Relaxed structures from a DFT study of the aqueous cleavage of the Si-O bond of Si(OH)2-O in the ring Si(OH)2O(Si(OH)2O)2 (a cluster model of strained SiO2) by acid hydrolysis with H3O⁺; 3 further explicit waters

They can include metastable forms and fragments. Learned potentials proposed many of the starting structures.

The reactants' complex (15 H, 13 O and 3 Si atoms, charge +1, singlet), relaxed in B3LYP-D4 in a continuum of water:
31
pbc="F F F"
O 1.282 -0.205 -1.786
Si 1.641 0.756 -0.532
O 3.033 1.506 -0.907
O 0.447 1.858 -0.283
Si -0.542 2.183 0.975
O -0.525 3.732 1.448
O -2.059 1.863 0.442
O -0.094 1.175 2.179
Si 0.912 -0.126 2.273
O 0.108 -1.512 2.476
O 1.888 -0.014 3.564
O 1.746 -0.108 0.856
O -2.484 -0.343 -0.974
O 0.901 -2.802 -1.326
O -1.135 0.04 -3.078
O -1.251 -2.258 0.246
H 1.186 -1.186 -1.635
H 3.357 2.224 -0.342
H 0.226 4.084 1.95
H -2.83 2.173 0.944
H -0.438 -1.836 1.715
H 2.428 0.781 3.688
H -2.014 -1.106 -0.48
H -2.387 0.485 -0.419
H -1.961 -0.173 -1.861
H 1.625 -3.232 -0.842
H 0.768 -3.341 -2.123
H -0.212 0.052 -2.728
H -1.284 0.918 -3.462
H -0.51 -2.552 -0.344
H -1.822 -3.034 0.367

The products' complex (15 H, 13 O and 3 Si atoms, charge +1, singlet), relaxed in B3LYP-D4 in a continuum of water:
31
pbc="F F F"
O 0.939 -0.127 2.597
Si -0.667 -0.3 2.313
O -1.379 -0.664 3.726
O -0.794 -1.494 1.232
Si -0.57 -2.196 -0.218
O 0.98 -2.644 -0.43
O -1.534 -3.508 -0.205
O -1.035 -1.137 -1.382
Si -1.526 2.016 0.403
O -2.197 1.226 -0.838
O -2.471 3.236 0.913
O -1.312 1.06 1.7
O 0.747 -0.247 -3.204
O 1.82 1.147 -1.274
O 2.58 -0.583 0.449
O -0.054 2.575 -0.117
H 1.246 0.515 3.255
H -2.344 -0.629 3.809
H 1.676 -1.994 -0.175
H -1.66 -4.014 -1.022
H -1.831 0.338 -1.086
H -2.696 3.958 0.307
H -0.392 -0.889 -2.094
H 0.361 0.273 -3.929
H 1.348 -0.883 -3.627
H 2.156 0.469 -0.577
H 1.425 0.629 -2.05
H 2.144 -0.388 1.314
H 3.533 -0.649 0.62
H 0.421 3.212 0.441
H 1.084 1.694 -0.851

An intermediate (15 H, 13 O and 3 Si atoms, charge +1, singlet), relaxed in B3LYP-D4 in a continuum of water:
31
pbc="F F F"
O -2.213 0.653 -3.629
Si -1.675 0.343 -2.126
O -2.898 -0.393 -1.319
O -1.245 1.744 -1.372
Si -0.019 1.99 -0.323
O 0.764 3.314 -0.843
O -0.562 2.167 1.22
O 0.886 0.648 -0.275
Si 0.98 -0.805 -1.072
O 2.125 -0.939 -2.25
O 2.651 -1.115 0.161
O -0.395 -0.633 -2.059
O -1.931 -1.679 1.028
O 0.414 -2.159 -0.296
O 1.743 -0.759 2.715
O -0.809 -0.072 2.591
H -1.68 1.198 -4.228
H -3.785 -0.001 -1.327
H 1.474 3.698 -0.305
H -1.073 2.95 1.482
H 1.777 -0.852 -3.15
H 2.432 -0.937 1.113
H 0.15 -0.379 2.669
H -1.138 -2.021 0.548
H -1.317 -0.737 1.939
H 1.029 -2.639 0.277
H -2.443 -1.218 0.329
H 3.411 -0.551 -0.057
H 1.898 -1.572 3.225
H 2.221 -0.065 3.2
H -0.774 0.821 2.134

An intermediate (15 H, 13 O and 3 Si atoms, charge +1, singlet), relaxed in B3LYP-D4 in a continuum of water:
31
pbc="F F F"
O 2.425 -0.261 -1.757
Si 1.409 -0.973 -0.72
O 1.549 -2.594 -0.809
O 1.663 -0.41 0.805
Si 0.971 0.793 1.66
O 1.803 2.173 1.583
O 0.793 0.452 3.23
O -0.515 0.973 0.891
Si -1.486 -0.411 -0.098
O -1.544 -1.224 1.335
O -2.63 0.663 -0.537
O -0.158 -0.663 -1.032
O -0.93 -3.797 -1.415
O 2.885 2.319 -0.925
O -1.995 3.048 0.857
O -2.358 -1.719 -1.063
H 2.656 0.682 -1.566
H 2.414 -3.032 -0.811
H 2.232 2.365 0.71
H 0.201 -0.269 3.496
H -1.933 -2.111 1.325
H -2.614 1.569 -0.171
H -0.945 -4.115 -2.332
H -1.008 1.861 0.973
H -0.003 -3.513 -1.251
H 3.829 2.55 -0.92
H 2.468 2.984 -1.498
H -1.633 3.859 0.463
H -2.428 3.319 1.684
H -1.83 -2.593 -1.237
H -3.288 -1.926 -0.872
